Relaxed structures: HfCl2Br2

In HfCl2Br2, one Hf atom in 6 was replaced by V, La or Bi. All runs used one cell of 30 atoms, in which the atoms and the lattice relaxed.

HfCl2Br2 (P2/c), relaxed in HSE06+D3(BJ):
{"group": "P2/c", "cell": {"a": 6.247, "b": 7.858, "c": 6.147, "beta": 103.91}, "sites": [["Br", "4g", 0.2635, 0.3556, 0.473], ["Cl", "4g", 0.225, 0.0995, 0.9768], ["Hf", "2e", 0, 0.1539, 0.25]]}

V substituting for Hf in HfCl2Br2 (P2/c), 1 in 6, spin-polarized, relaxed in r2SCAN+D3(BJ):
30
Lattice="7.7773 0.0008 -6.0228 1.4674 -7.8879 -5.968 -4.8365 7.8848 -5.9088" pbc="T T T"
V 4.037 1.16 -16.399
Cl 5.098 -0.759 -15.133
Cl 2.301 0.764 -14.864
Hf 3.321 -1.21 -13.491
Br 4.693 -2.794 -12.185
Cl 4.387 0.767 -12.089
Cl -2.001 0.802 -11.916
Cl 1.511 -0.801 -11.837
Br 1.247 2.778 -11.794
Br 7.645 -5.203 -11.711
Hf 2.566 1.182 -10.468
Br 3.916 -5.032 -9.126
Cl 3.62 -0.822 -9.092
Br -2.533 2.675 -9.13
Br 3.894 2.767 -9.135
Br 6.839 -2.748 -8.834
Cl 0.752 0.768 -8.827
Br 0.501 5.06 -8.796
Br 0.465 -2.813 -8.718
Hf 1.821 -1.209 -7.438
Br 3.126 -2.804 -6.089
Cl 2.912 0.794 -6.103
Br -3.131 5.089 -6.094
Cl 0.029 -0.75 -5.797
Cl 6.347 -0.744 -5.841
Br -0.215 2.828 -5.798
Hf 1.114 1.25 -4.455
Cl 2.192 -0.711 -3.068
Cl -0.697 0.838 -2.823
Hf 0.366 -1.159 -1.444

V substituting for Hf in HfCl2Br2 (P2/c), 1 in 6, spin-polarized, relaxed in rVV10:
30
Lattice="7.6381 0.0019 -6.0117 1.4177 -7.8623 -5.9858 -4.7956 7.8604 -5.9583" pbc="T T T"
V 3.901 1.193 -16.448
Cl 4.997 -0.768 -15.192
Cl 2.156 0.775 -14.897
Hf 3.209 -1.236 -13.537
Br 4.586 -2.832 -12.196
Cl 4.312 0.777 -12.138
Cl -1.989 0.815 -11.995
Cl 1.388 -0.815 -11.861
Br 1.156 2.813 -11.866
Br 7.46 -5.135 -11.737
Hf 2.476 1.206 -10.505
Br -2.524 2.72 -9.164
Br 3.837 -4.967 -9.122
Cl 3.571 -0.832 -9.13
Br 3.806 2.806 -9.14
Br 6.702 -2.787 -8.874
Br 0.4 -2.85 -8.768
Cl 0.653 0.78 -8.843
Br 0.428 4.993 -8.85
Hf 1.761 -1.231 -7.458
Br 3.064 -2.84 -6.072
Cl 2.889 0.807 -6.133
Br -3.102 5.022 -6.118
Cl -0.042 -0.756 -5.803
Cl 6.179 -0.755 -5.825
Br -0.25 2.867 -5.842
Hf 1.081 1.277 -4.466
Cl 2.195 -0.717 -3.086
Cl -0.746 0.849 -2.821
Hf 0.353 -1.181 -1.447

V substituting for Hf in HfCl2Br2 (P2/c), 1 in 6, spin-polarized, relaxed in HSE06+D3(BJ):
30
Lattice="7.6721 0.0011 -5.9804 1.4471 -7.8022 -5.9262 -4.7711 7.7991 -5.8678" pbc="T T T"
V 3.98 1.15 -16.285
Cl 5.045 -0.752 -15.04
Cl 2.255 0.766 -14.759
Hf 3.275 -1.207 -13.398
Br 4.639 -2.784 -12.087
Cl 4.349 0.763 -12.012
Cl 1.468 -0.797 -11.75
Cl -1.961 0.805 -11.832
Br 1.224 2.768 -11.73
Br 7.54 -5.136 -11.628
Hf 2.53 1.18 -10.396
Br -2.501 2.655 -9.064
Br 3.849 2.756 -9.055
Br 3.87 -4.956 -9.047
Cl 3.593 -0.817 -9.038
Br 6.741 -2.735 -8.787
Cl 0.72 0.765 -8.759
Br 0.452 -2.803 -8.67
Br 0.481 4.985 -8.747
Hf 1.799 -1.205 -7.386
Cl 2.895 0.792 -6.066
Br 3.094 -2.791 -6.03
Br -3.081 5.014 -6.038
Cl 6.241 -0.736 -5.787
Br -0.219 2.815 -5.776
Cl 0.01 -0.748 -5.749
Hf 1.1 1.247 -4.424
Cl 2.185 -0.705 -3.049
Cl -0.71 0.835 -2.796
Hf 0.359 -1.154 -1.433

La substituting for Hf in HfCl2Br2 (P2/c), 1 in 6, spin-polarized, relaxed in r2SCAN+D3(BJ):
30
Lattice="7.1256 0.0692 -5.6848 0.7977 -7.7488 -6.2368 -5.36 7.7586 -6.8585" pbc="T T T"
La 2.441 1.567 -17.26
Cl 3.68 -0.623 -15.749
Cl 0.736 0.987 -15.132
Hf 1.969 -0.981 -14.027
Cl -2.963 0.513 -13.605
Br 3.335 -2.608 -12.765
Cl 3.14 0.961 -12.647
Cl 0.317 -0.691 -12.146
Br -0.073 2.839 -11.97
Br 6.002 -4.833 -11.921
Hf 1.472 1.247 -10.849
Br 2.882 -5.058 -9.767
Br -2.961 3.19 -9.834
Br 2.906 2.858 -9.652
Cl 2.689 -0.75 -9.619
Br -0.407 -2.751 -9.14
Cl -0.146 0.804 -9.022
Br -0.239 5.182 -9.025
Br 5.834 -2.783 -8.572
Hf 1.019 -1.24 -7.848
Br -3.772 4.692 -7.5
Br 2.42 -2.907 -6.653
Cl 2.282 0.704 -6.56
Cl -0.609 -0.826 -6.036
Br -0.789 2.753 -5.934
Cl 5.757 -0.829 -5.509
Hf 0.654 1.134 -4.767
Cl 1.773 -0.907 -3.56
Cl -1.021 0.732 -2.93
Hf 0.122 -1.191 -1.703

La substituting for Hf in HfCl2Br2 (P2/c), 1 in 6, spin-polarized, relaxed in rVV10:
30
Lattice="6.8111 0.025 -5.5756 0.6903 -7.7883 -6.2683 -5.3713 7.79 -6.9768" pbc="T T T"
La 1.925 1.522 -17.317
Cl 3.266 -0.665 -15.838
Cl 0.251 0.931 -15.143
Hf 1.575 -1.025 -14.073
Cl -3.131 0.674 -13.799
Br 2.963 -2.638 -12.763
Cl 2.831 0.986 -12.743
Cl -0.04 -0.682 -12.136
Br 5.563 -4.762 -11.961
Br -0.301 2.918 -12.008
Hf 1.234 1.247 -10.859
Br -3.056 3.155 -10.236
Br 2.715 -5.075 -9.838
Cl 2.511 -0.777 -9.7
Br 2.654 2.855 -9.594
Br -0.573 -2.819 -9.232
Cl -0.387 0.771 -9.014
Br -0.501 5.103 -9.017
Br 5.665 -2.995 -8.422
Hf 0.863 -1.301 -7.879
Br -3.749 4.881 -7.235
Br 2.304 -3.009 -6.738
Cl 2.168 0.64 -6.601
Cl -0.737 -0.921 -6.008
Br -0.89 2.722 -5.965
Cl 5.348 -0.847 -5.414
Hf 0.544 1.085 -4.75
Cl 1.791 -0.936 -3.54
Cl -1.089 0.65 -2.914
Hf 0.232 -1.287 -1.575

La substituting for Hf in HfCl2Br2 (P2/c), 1 in 6, spin-polarized, relaxed in HSE06+D3(BJ):
30
Lattice="7.0222 0.0721 -5.6453 0.808 -7.6884 -6.1614 -5.2504 7.7164 -6.7755" pbc="T T T"
La 2.434 1.592 -17.073
Cl 3.692 -0.6 -15.6
Cl 0.733 0.987 -14.978
Hf 1.983 -0.972 -13.887
Cl -2.855 0.531 -13.42
Br 3.318 -2.598 -12.609
Cl 3.162 0.957 -12.521
Cl 0.323 -0.679 -12.02
Br 5.941 -4.775 -11.855
Br -0.036 2.841 -11.884
Hf 1.484 1.258 -10.741
Br 2.886 -5 -9.618
Br -2.911 3.185 -9.636
Cl 2.708 -0.736 -9.523
Br 2.907 2.86 -9.532
Br -0.372 -2.731 -9.079
Br -0.213 5.144 -8.99
Cl -0.134 0.811 -8.922
Br 5.752 -2.769 -8.527
Hf 1.036 -1.231 -7.767
Br -3.684 4.659 -7.37
Br 2.415 -2.888 -6.544
Cl 2.303 0.706 -6.493
Cl -0.6 -0.809 -5.968
Br -0.751 2.763 -5.902
Cl 5.636 -0.815 -5.462
Hf 0.666 1.143 -4.717
Cl 1.786 -0.891 -3.511
Cl -1.024 0.737 -2.902
Hf 0.114 -1.177 -1.681

Bi substituting for Hf in HfCl2Br2 (P2/c), 1 in 6, spin-polarized, relaxed in r2SCAN+D3(BJ):
30
Lattice="7.9114 0.0051 -6.1964 1.5263 -7.884 -6.0942 -4.8584 7.8925 -6.0088" pbc="T T T"
Bi 4.19 1.348 -16.778
Cl 5.273 -0.841 -15.242
Cl 2.301 0.803 -14.947
Hf 3.413 -1.174 -13.692
Cl -1.817 0.789 -12.408
Br 4.714 -2.793 -12.326
Cl 4.491 0.793 -12.272
Br 7.603 -4.908 -12.208
Cl 1.618 -0.794 -11.998
Br 1.344 2.805 -11.968
Hf 2.669 1.206 -10.65
Br 3.996 -5.116 -9.373
Cl 3.735 -0.781 -9.258
Br 3.984 2.812 -9.325
Br 6.996 -2.828 -9.064
Br -2.287 2.977 -9.129
Br 0.588 -2.801 -8.975
Cl 0.856 0.785 -9.004
Br 0.571 5.102 -8.932
Hf 1.913 -1.208 -7.636
Br 3.231 -2.824 -6.326
Cl 6.464 -0.86 -6.188
Cl 2.964 0.766 -6.244
Br -3.109 5.09 -6.237
Cl 0.088 -0.808 -6.005
Br -0.174 2.776 -5.92
Hf 1.145 1.169 -4.6
Cl 2.195 -0.832 -3.26
Cl -0.678 0.753 -2.979
Hf 0.412 -1.199 -1.55

Bi substituting for Hf in HfCl2Br2 (P2/c), 1 in 6, spin-polarized, relaxed in rVV10 (doubtful):
30
Lattice="7.8996 0.0111 -6.3024 1.5654 -7.8356 -6.138 -4.7321 7.8271 -5.9673" pbc="T T T"
Bi 4.331 1.381 -16.878
Cl 5.451 -0.881 -15.277
Cl 2.403 0.82 -14.987
Hf 3.536 -1.172 -13.791
Cl -1.622 0.776 -12.457
Br 7.562 -4.751 -12.354
Br 4.76 -2.838 -12.318
Cl 4.639 0.797 -12.308
Cl 1.714 -0.816 -12.059
Br 1.475 2.838 -12.08
Hf 2.769 1.204 -10.71
Br 4.06 -5.044 -9.4
Cl 3.848 -0.793 -9.282
Br 4.046 2.854 -9.337
Br 7.035 -2.882 -9.241
Br 0.693 -2.849 -9.104
Cl 0.912 0.787 -9.074
Br -2.128 3.01 -9.055
Br 0.682 5.035 -9.041
Hf 1.972 -1.238 -7.69
Cl 6.401 -0.89 -6.351
Br 3.25 -2.89 -6.33
Cl 3.046 0.754 -6.269
Cl 0.107 -0.821 -6.076
Br -3.001 4.99 -6.145
Br -0.092 2.81 -5.996
Hf 1.192 1.165 -4.63
Cl 2.228 -0.864 -3.291
Cl -0.686 0.755 -3.032
Hf 0.41 -1.208 -1.551

Bi substituting for Hf in HfCl2Br2 (P2/c), 1 in 6, spin-polarized, relaxed in HSE06+D3(BJ):
30
Lattice="7.7476 0.0016 -6.1072 1.4718 -7.82 -6.0402 -4.806 7.8235 -5.9796" pbc="T T T"
Bi 4.044 1.335 -16.623
Cl 5.134 -0.826 -15.147
Cl 2.17 0.787 -14.825
Hf 3.298 -1.19 -13.572
Cl -1.829 0.778 -12.303
Br 4.602 -2.796 -12.219
Cl 4.383 0.78 -12.189
Br 7.425 -4.886 -12.102
Cl 1.51 -0.798 -11.888
Br 1.251 2.789 -11.875
Hf 2.574 1.198 -10.558
Br 3.889 -5.05 -9.261
Cl 3.652 -0.784 -9.188
Br 3.891 2.795 -9.237
Br -2.268 2.938 -9.068
Br 6.819 -2.827 -8.966
Br 0.519 -2.79 -8.894
Cl 0.773 0.781 -8.908
Br 0.512 5.035 -8.871
Hf 1.843 -1.207 -7.558
Br 3.156 -2.813 -6.243
Cl 2.909 0.767 -6.19
Br -3.096 5.029 -6.172
Cl 6.292 -0.839 -6.057
Cl 0.032 -0.799 -5.923
Br -0.219 2.773 -5.862
Hf 1.101 1.177 -4.542
Cl 2.165 -0.819 -3.217
Cl -0.711 0.752 -2.918
Hf 0.379 -1.214 -1.528
